Relaxed structures: amorphous Si73Al15Sr12 oxide

A learned potential made each cell by melting and quenching, and DFT then relaxed it at 0 K.

A cell of the glass, with its volume free (Al6O65Si26Sr4), relaxed in r2SCAN+rVV10:
101
Lattice="11.2682 0 0 0 11.2682 0 0 0 11.2682" pbc="T T T"
O 2.609 8.053 0.014
O 5.292 8.089 0.1
O 3.913 3.233 0.221
O 3.996 5.821 0.222
Si 3.958 7.396 0.622
O 10.098 2.745 0.69
Si 10.363 6.243 0.721
O 2.501 10.618 0.781
Al 1.578 9.064 1.018
O 7.32 10.48 0.99
Si 9.13 1.542 1.188
O 0.046 10.054 1.242
O 9.05 6.404 1.641
O 0.347 5.902 1.678
O 7.699 1.984 1.769
Si 4.033 2.946 1.838
O 3.752 1.373 2.016
Si 2.732 0.135 2.17
O 9.84 0.66 2.347
O 4.037 7.293 2.263
O 5.516 3.25 2.383
O 6.595 6.748 2.375
O 1.521 8.141 2.478
O 1.234 0.706 2.58
O 2.995 3.867 2.635
Si 11.188 10.995 2.553
O 7.829 4.371 2.744
Si 7.963 5.977 2.733
Si 7.027 2.994 2.874
Si 0.874 6.783 2.969
Si 5.349 7.394 3.18
O 3.255 10.376 3.284
Sr 7.332 10.833 3.357
O 5.542 8.986 3.523
O 10.843 7.215 3.823
O 1.766 5.789 3.89
O 11.022 10.303 4.002
Si 2.521 4.382 4.11
O 8.378 6.417 4.227
O 7.151 2.173 4.265
Si 4.341 9.826 4.354
O 5.244 6.658 4.61
O 1.624 3.214 4.758
Si 9.599 7.279 4.803
O 5.231 11.131 4.787
O 9.052 8.845 4.858
O 3.781 4.588 5.104
Si 10.048 10.077 5.277
O 6.405 4.433 5.504
O 9.197 0.151 5.552
Si 5.115 5.369 5.558
O 3.762 9.024 5.577
Al 6.724 2.776 5.879
O 10.861 2.496 6.219
Si 1.194 2.636 6.22
O 10.076 6.723 6.212
Al 5.207 0.314 6.456
O 1.846 1.124 6.459
O 10.816 9.567 6.618
Al 9.676 1.379 6.737
O 5.41 2.006 6.689
O 8.217 2.473 7.057
O 4.965 5.895 7.137
O 6.622 10.891 7.22
O 1.782 3.557 7.393
O 3.895 11.102 7.568
O 9.023 4.912 7.715
Si 10.089 6.148 7.708
Si 2.386 0.428 7.822
Sr 3.707 8.51 7.787
O 10.396 0.462 8.089
Si 11.043 10.25 8.069
Si 8.177 3.677 8.216
O 6.584 3.983 8.25
O 0.239 5.669 8.222
O 1.428 10.382 8.22
Si 5.595 5.263 8.519
O 9.497 7.327 8.618
Si 6.713 10.374 8.707
Al 1.026 4.227 8.786
O 5.928 8.983 8.909
O 2.444 1.326 9.145
Sr 4.769 2.004 9.166
O 4.387 4.471 9.281
O 6.304 6.337 9.406
O 10.633 9.454 9.432
O 8.187 10.254 9.408
O 11.185 3.056 9.577
O 8.595 3.221 9.715
O 6.325 0.265 9.921
Si 9.659 8.19 9.97
O 1.979 4.608 10.183
Al 6.535 7.861 10.206
Si 9.991 3.549 10.522
Sr 0.612 0.744 10.568
Si 3.475 4.597 10.65
O 8.204 8.11 10.655
Si 7.692 11.008 10.832
O 10.049 5.101 10.886
O 8.97 0.763 11.038
O 10.679 7.58 11.117

A cell of the glass, with its volume free (Al4O63Si26Sr5), relaxed in r2SCAN+rVV10:
98
Lattice="11.0998 0 0 0 11.0998 0 0 0 11.0998" pbc="T T T"
Si 2.832 3.901 0.102
Si 10.936 10.643 0.158
O 2.461 5.451 0.277
Si 1.595 6.762 0.396
O 3.109 1.018 0.535
O 7.585 3.439 0.602
O 4.362 3.811 0.719
O 0.034 6.625 0.818
O 0.4 0.859 0.923
Sr 7.41 0.973 0.884
O 6.389 5.937 0.941
O 1.763 3.133 1.066
Si 1.81 1.526 1.297
O 2.551 7.701 1.324
O 10.607 9.518 1.274
O 5.23 10.63 1.251
Si 5.943 9.159 1.379
Si 7.365 4.741 1.476
O 8.743 5.545 2.017
Si 10.242 6.194 2.115
O 7.337 9.453 2.068
Si 4.704 4.33 2.229
O 5.043 8.17 2.355
Si 3.683 7.313 2.468
O 4.005 5.742 2.568
O 6.274 4.29 2.71
Si 10.602 9.16 2.828
O 2.05 1.318 2.885
O 0.125 5.178 2.87
O 10.053 7.601 2.963
O 3.99 3.247 3.238
O 0.989 9.385 3.41
O 9.517 10.054 3.644
Si 2.705 2.424 3.836
Sr 7.599 7.869 3.835
O 2.986 7.739 3.85
O 3.508 10.348 3.947
Si 2.376 9.185 4.206
O 1.598 3.466 4.271
Si 0.322 4.439 4.287
O 10.095 3.557 4.533
O 5.779 0.646 4.589
O 7.64 2.601 4.844
Si 4.261 0.251 4.998
O 3.403 1.655 5.093
Si 9.333 10.301 5.255
O 0.677 5.571 5.377
Si 8.815 3.537 5.511
Sr 5.141 3.815 5.524
O 8.096 0.17 5.627
Si 6.935 1.295 5.621
O 8.275 5.08 5.573
O 6.326 6.925 5.62
O 10.731 10.969 5.727
O 2.12 9.126 5.782
O 8.984 8.837 5.858
O 3.375 5.331 6.073
O 4.192 10.61 6.446
Si 1.844 5.29 6.51
Si 7.236 5.965 6.524
O 6.183 1.915 6.87
O 9.27 2.914 6.923
Si 2.805 9.957 6.99
O 1.441 3.917 7.231
Si 0.181 10.667 7.237
O 6.277 4.938 7.302
O 1.742 0.011 7.398
Sr 4.499 6.939 7.526
O 8.176 6.871 7.543
O 1.644 6.588 7.552
Al 9.335 8.467 7.608
O 11.02 9.132 7.587
O 10.412 0.495 8.211
O 3.021 8.924 8.18
O 8.485 9.825 8.487
Si 9.352 2.911 8.56
O 10.233 7.114 8.708
Si 0.689 6.659 8.846
Al 1.133 3.68 8.906
Si 9.086 0.107 9.033
O 8.631 4.311 8.98
Al 8.81 6.04 9.026
O 8.358 1.624 9.06
O 10.799 2.774 9.202
Sr 6.119 3.257 9.237
O 0.582 5.237 9.54
O 5.397 6.225 9.603
O 2.697 3.389 9.699
Al 2.326 9.292 9.752
O 1.571 7.569 10.015
O 0.888 10.127 10.196
O 7.991 6.79 10.303
O 5.486 1.15 10.417
O 3.732 10.011 10.37
O 9.465 11.046 10.643
Si 6.413 6.844 10.652
Si 4.392 0.182 11.073
O 6.016 8.381 11.062

A cell of the glass, with its volume free (Al6O65Si26Sr4), relaxed in r2SCAN+rVV10:
101
Lattice="11.3846 0 0 0 11.3846 0 0 0 11.3846" pbc="T T T"
O 4.149 3.769 0.273
O 1.857 5.523 0.258
O 1.876 2.773 0.423
Si 6.418 9.621 0.555
Al 5.289 4.949 0.682
O 2.455 10.24 0.705
O 7.694 8.635 0.824
Si 8.63 7.321 0.905
Si 1.368 4.194 1.017
Sr 5.938 1.395 1.084
O 11.152 4.281 1.103
Si 10.115 3.055 1.306
O 10.139 7.658 1.382
O 8.787 3.691 1.929
O 6.264 3.97 1.924
O 7.914 6.22 1.9
O 3.019 7.924 1.937
O 4.643 5.88 2.038
Si 2.36 9.401 2.024
O 5.903 10.105 2.032
O 10.744 1.97 2.264
Si 7.648 4.705 2.406
O 0.821 9.132 2.443
O 4.112 1.485 2.515
O 1.896 4.36 2.585
Si 11.042 8.004 2.685
Si 3.926 7.009 2.884
O 0.434 6.611 3.101
O 3.411 10.207 3.134
O 1.67 0.729 3.346
Si 3.231 0.493 3.382
Sr 4.285 3.69 3.497
Al 5.233 9.604 3.549
Al 0.068 1.175 3.565
Si 1.46 5.54 3.645
O 4.856 7.913 3.822
O 10.105 8.551 3.836
O 7.55 4.769 4.038
O 2.943 6.201 4.003
O 10.23 0.146 4.303
O 8.396 2.298 4.48
O 3.856 0.636 4.885
Al 10.397 9.843 4.926
O 0.925 4.787 4.965
O 5.912 10.303 4.962
Si 7.614 3.54 5.087
O 11.261 2.321 5.156
Al 9.604 1.439 5.348
O 0.717 9.944 5.323
O 2.474 2.708 5.432
O 6.045 3.132 5.43
Si 1.008 3.374 5.753
Si 3.191 1.381 6.13
O 9.336 9.688 6.268
Sr 4.14 6.929 6.363
O 8.342 3.985 6.472
Si 6.02 9.773 6.489
O 5.994 8.216 6.6
Si 1.357 10.332 6.712
O 2.099 0.426 6.799
O 4.479 4.667 6.832
O 9.128 0.878 6.87
Si 5.276 3.324 6.903
O 2.497 9.168 7.024
O 4.358 1.957 7.115
O 0.992 3.706 7.317
Si 8.777 10.742 7.319
O 4.728 10.414 7.434
O 7.144 10.624 7.361
O 0.277 10.412 7.876
Si 7.973 3.808 8.041
O 6.461 3.107 8.055
Si 3.558 9.578 8.2
O 7.979 5.264 8.693
O 4.168 8.163 8.721
O 8.994 2.864 8.829
Si 1.404 4.069 8.855
O 9.306 10.577 8.86
O 1.864 5.633 9.048
Sr 5.736 0.601 9.054
Si 10.867 10.938 9.191
O 11.002 1.183 9.262
O 2.645 3.169 9.388
O 2.892 10.385 9.378
O 6.426 7.202 9.473
Si 10.308 2.547 9.735
O 0.018 3.752 9.65
Si 7.439 6.047 9.99
Si 4.992 7.65 10.032
Si 2.358 6.44 10.411
O 1.867 7.944 10.442
O 0.14 10.249 10.456
O 4.042 6.411 10.564
Al 1.782 9.702 10.581
O 4.204 1.43 10.687
O 8.698 6.665 10.802
Si 3.252 2.691 10.857
O 6.575 5.1 10.942
O 6.659 10.94 11.067
O 9.737 2.429 11.245
O 5.224 8.712 11.221

A cell of the glass, with its volume free (Al6O65Si26Sr4), relaxed in r2SCAN+rVV10:
101
Lattice="11.0263 0 0 0 11.0263 0 0 0 11.0263" pbc="T T T"
O 6.812 10.496 0.085
O 5.822 8.048 0.345
O 6.762 4.853 0.386
O 2.86 10.961 0.403
O 8.384 8.6 0.744
O 3.301 3.054 0.985
O 2.483 7.602 1.045
O 6.283 1.891 1.147
Si 10.207 1.954 1.139
O 0.65 2.635 1.052
O 9.041 3.041 1.058
Al 7.37 3.247 1.198
Sr 10.719 9.418 1.156
Si 1.991 2.78 1.933
Si 6.531 5.523 1.951
Si 2.889 10.955 2.016
O 5.007 5.908 2.095
O 10.218 0.859 2.337
Al 7.946 8.257 2.444
O 7.653 6.515 2.481
O 1.912 9.813 2.543
O 4.458 10.854 2.527
O 2.449 1.388 2.648
O 6.849 4.062 2.682
Al 2.177 8.012 2.706
O 0.473 7.634 2.859
O 6.518 9.08 2.921
O 1.824 3.894 3.086
O 9.355 8.881 3.225
O 4.008 8.426 3.35
Si 5.127 9.625 3.396
Sr 5.054 2.389 3.535
O 2.721 6.377 3.532
Al 4.473 6.736 3.505
Si 9.992 1.358 3.909
O 9.968 2.934 3.974
Si 10.44 7.965 4.067
Si 2.271 4.959 4.21
O 8.514 0.728 4.308
Sr 8.599 4.813 4.539
O 0.118 0.585 4.723
O 9.755 6.75 4.786
O 3.688 4.385 4.853
O 5.407 6.311 4.895
O 5.291 10.288 4.861
O 0.291 8.941 5.063
O 6.651 2.408 5.346
O 1.235 5.264 5.425
Si 7.81 1.336 5.627
Si 0.645 10.395 5.641
O 2.206 10.593 5.924
Si 4.521 5.454 5.959
O 3.29 6.477 6.449
Si 5.8 10.295 6.396
O 7.161 0.153 6.541
O 9.023 1.932 6.556
Si 1.817 5.903 6.84
O 6.129 8.805 6.948
O 5.254 4.607 7.042
O 2.981 2.168 7.108
O 9.219 4.423 7.148
O 8.782 8.908 7.112
O 10.904 10.537 7.084
O 4.707 0.113 7.197
Al 2.977 0.383 7.214
O 0.447 2.797 7.398
O 7.596 6.614 7.358
Si 9.873 2.934 7.468
O 0.743 6.846 7.607
Sr 5.559 2.445 7.75
Si 7.438 8.205 7.695
O 2.138 4.675 7.83
Si 1.961 3.085 7.954
Si 9.834 9.774 7.977
Si 8.419 5.465 8.143
O 9.027 10.902 8.807
O 2.532 0.106 8.865
O 9.544 2.581 9.008
O 7.338 4.551 8.986
O 9.558 6.21 9.015
Si 10.898 7.14 8.955
O 10.529 8.733 9.036
O 7.382 8.573 9.279
O 5.574 6.469 9.416
O 2.361 2.902 9.542
Si 8.964 1.226 9.645
O 3.077 7.309 9.572
O 4.494 9.55 9.705
O 7.38 1.635 9.868
Si 6.039 5.056 9.86
O 4.808 3.953 9.96
Al 4.663 7.857 10.021
Si 3.637 10.854 9.981
O 4.826 1.031 10.084
O 0.605 6.858 10.363
Si 3.257 3.804 10.551
Si 2.191 6.749 10.761
Si 6.25 0.931 10.857
O 9.906 0.902 10.934
O 2.533 5.171 10.94
Si 7.078 8.901 10.858

A cell of the glass, with its volume free (Al4O63Si26Sr5), relaxed in r2SCAN+rVV10:
98
Lattice="11.2145 0 0 0 11.2145 0 0 0 11.2145" pbc="T T T"
Al 0.949 2.304 0.14
O 0.545 7.734 0.141
O 7.124 11.067 0.466
O 6.926 4.826 0.677
Si 2.819 11.039 0.709
O 7.614 7.394 0.802
Si 0.315 9.189 0.756
O 9.586 0.675 0.922
O 1.989 1.148 0.86
O 10.868 3.151 0.916
Si 10.853 4.744 0.899
Sr 4.082 8.151 1.035
O 1.826 9.752 1.014
O 7.642 2.415 1.063
O 3.887 4.369 1.1
Si 8.039 0.854 1.348
O 9.447 5.411 1.318
Si 7.903 5.94 1.38
O 4.062 10.894 1.737
O 0.845 5.136 1.943
O 10.727 9.039 2.152
O 5.066 6.534 2.338
Si 4.473 5.042 2.488
O 7.855 0.683 2.906
O 7.614 5.724 2.976
Si 1.65 4.765 3.303
O 3.072 5.525 3.323
O 5.265 3.994 3.367
Si 3.944 10.7 3.365
O 1.978 3.203 3.571
Sr 7.381 3.229 3.618
O 3.588 9.157 3.558
Si 10.32 8.783 3.711
O 9.151 7.639 3.803
O 2.89 0.631 3.854
O 5.433 11.041 3.943
Al 8.729 0.262 4.33
Si 8.191 6.448 4.294
O 9.862 10.175 4.359
Si 2.13 1.883 4.54
O 0.799 5.506 4.456
O 0.345 8.148 4.565
Sr 4.3 7.277 4.718
O 0.585 1.484 4.78
O 9.251 1.873 4.808
O 8.871 5.161 5.066
O 6.906 6.906 5.179
Si 0.669 6.801 5.399
Si 6.027 10.768 5.431
O 7.592 11.123 5.592
Si 10.584 2.016 5.714
O 5.912 9.155 5.703
O 2.813 2.167 5.989
O 10.792 3.621 6.069
Si 9.905 4.954 6.334
O 2.02 7.083 6.268
O 5.172 0.406 6.438
O 10.721 6.35 6.435
Si 6.976 8.076 6.368
O 8.455 8.456 6.645
Al 4.138 1.626 7.005
O 10.619 1.207 7.085
Sr 9.455 10.344 7.42
O 6.115 7.518 7.615
O 4.943 2.973 7.682
O 9.123 4.711 7.699
O 1.949 4.831 7.756
Si 2.211 6.369 7.784
Sr 1.288 2.643 8.147
O 3.714 6.873 8.142
O 3.458 0.777 8.405
O 4.343 9.385 8.426
O 6.617 4.764 8.487
Si 4.887 7.859 8.614
Si 8.157 5.012 8.947
O 1.19 7.111 8.865
Si 5.432 3.761 8.956
Si 4.337 10.853 9.133
O 5.937 0.023 9.361
O 8.278 6.483 9.523
O 8.759 0.3 9.67
O 4.256 4.581 9.691
O 7.661 9.244 9.738
O 0.028 1.375 10.118
O 8.498 3.845 10.073
O 5.466 7.638 10.123
Si 7.3 10.751 10.093
O 6.078 2.865 10.196
Al 7.272 7.646 10.312
Si 1.039 6.563 10.379
Si 10.123 0.35 10.643
O 2.058 3.423 10.567
O 0.009 5.343 10.627
O 3.576 10.598 10.555
O 10.769 10.068 10.818
Si 3.178 4.556 10.88
O 2.53 6.091 10.9
Si 7.284 3.461 11.088

A cell of the glass, with its volume free (Al6O65Si26Sr4), relaxed in r2SCAN+rVV10:
101
Lattice="11.1481 0 0 0 11.1481 0 0 0 11.1481" pbc="T T T"
Si 2.488 2.371 0.001
O 8.125 0.336 0.107
O 1.321 3.454 0.204
Sr 7.409 6.279 0.165
Al 0.786 9.576 0.351
O 10.611 10.698 0.355
O 0.276 7.901 0.592
O 0.182 5.503 0.809
O 6.826 4.124 0.972
O 6.072 10.122 0.957
O 2.85 1.651 1.399
O 2.036 10.137 1.39
Si 7.431 10.888 1.475
Si 1.071 4.367 1.608
O 2.682 4.688 1.858
O 9.072 6.367 2.096
Al 10.81 6.888 2.096
Si 2.387 0.315 2.191
O 8.501 9.995 2.261
O 7.145 1.05 2.38
Si 6.533 4.233 2.53
O 0.368 3.236 2.559
O 5.004 3.88 2.95
O 6.756 5.806 2.968
O 3.729 0.045 3.055
O 1.056 0.709 3.061
Si 3.66 4.742 3.144
O 0.604 5.688 3.093
O 10.487 8.349 3.076
O 9.632 1.591 3.235
Si 0.069 1.917 3.417
O 7.58 3.353 3.413
O 4.031 6.325 3.41
Si 8.137 6.529 3.428
Si 8.054 1.814 3.519
Si 9.151 9.116 3.492
O 7.891 8.092 3.747
O 3.81 8.86 4.249
O 2.791 4.21 4.419
Si 4.086 10.457 4.423
Al 1.389 5.33 4.581
Si 3.589 7.297 4.627
O 8.718 5.944 4.812
O 5.616 10.866 4.817
O 9.395 9.977 4.852
O 7.701 1.24 4.983
O 0.395 2.216 5.007
O 2.111 6.824 5.125
O 9.398 3.623 5.571
O 3.165 11.098 5.569
Si 6.398 0.744 5.794
Si 10.884 3.273 6.049
O 0.712 4.572 6.049
O 4.519 7.083 5.97
O 0.629 10.332 6.047
Si 8.568 4.952 6.063
Si 10.229 10.126 6.236
O 5.607 2.076 6.34
Sr 3.089 2.383 6.41
O 7.082 4.567 6.481
Al 2.183 10.231 6.732
O 9.601 0.254 7.039
O 2.629 8.571 7.116
O 6.854 0.021 7.183
Si 4.161 8.086 7.188
O 10.044 8.796 7.214
O 5.053 9.401 7.212
O 9.422 5.552 7.329
Al 6.645 3.145 7.358
O 10.805 2.566 7.512
Sr 1.886 6.113 7.638
O 7.512 8.668 7.679
Si 9.552 1.582 7.937
O 8.141 2.365 7.912
Si 6.422 9.82 7.922
O 2.674 0.102 8.06
O 3.414 4.239 8.187
Si 8.962 8.644 8.396
O 4.325 7.214 8.522
O 5.865 3.441 8.907
Si 9.6 5.787 8.927
O 0.045 6.041 9.218
O 8.961 7.28 9.272
Si 4.432 4.042 9.42
O 9.765 1.211 9.522
O 9.11 9.816 9.482
O 6.243 9.928 9.524
Si 2.493 10.928 9.631
O 8.799 4.823 9.897
O 1.483 9.7 9.879
Si 4.068 6.895 10.088
O 1.935 1.191 10.196
O 4.828 5.463 10.267
O 2.489 6.726 10.284
O 3.929 10.576 10.396
Sr 7.751 2.751 10.46
O 3.852 3.011 10.533
Si 9.499 11.039 10.453
Al 0.81 6.561 10.72
Si 5.219 9.704 10.768
O 4.882 8.071 10.918
